Relaxed crystal structures

Cd2ZnSe2S (Cmc21), relaxed in HSE06:
{"group": "Cmc2_1", "cell": {"a": 12.594, "b": 7.227, "c": 6.766}, "sites": [["Cd", "8b", 0.1592, 0.175, 0], ["Zn", "4a", 0, 0.3509, 0.484], ["Se", "8b", 0.1564, 0.1783, 0.6073], ["S", "4a", 0, 0.3548, 0.1337]]}

CdZn2S3 (Imm2), relaxed in HSE06:
{"group": "Imm2", "cell": {"a": 3.925, "b": 11.827, "c": 5.595}, "sites": [["Zn", "4d", 0, 0.3306, 0], ["Cd", "2a", 0, 0, -0.0027], ["S", "2b", 0, 0.5, 0.7813], ["S", "4d", 0, 0.1758, 0.736]]}

Cd2ZnSe2S (Imm2), relaxed in HSE06:
{"group": "Imm2", "cell": {"a": 4.141, "b": 12.589, "c": 5.912}, "sites": [["Cd", "4d", 0, 0.3413, 0], ["Zn", "2a", 0, 0, 0.0226], ["S", "2b", 0, 0.5, 0.7322], ["Se", "4d", 0, 0.1583, 0.7765]]}
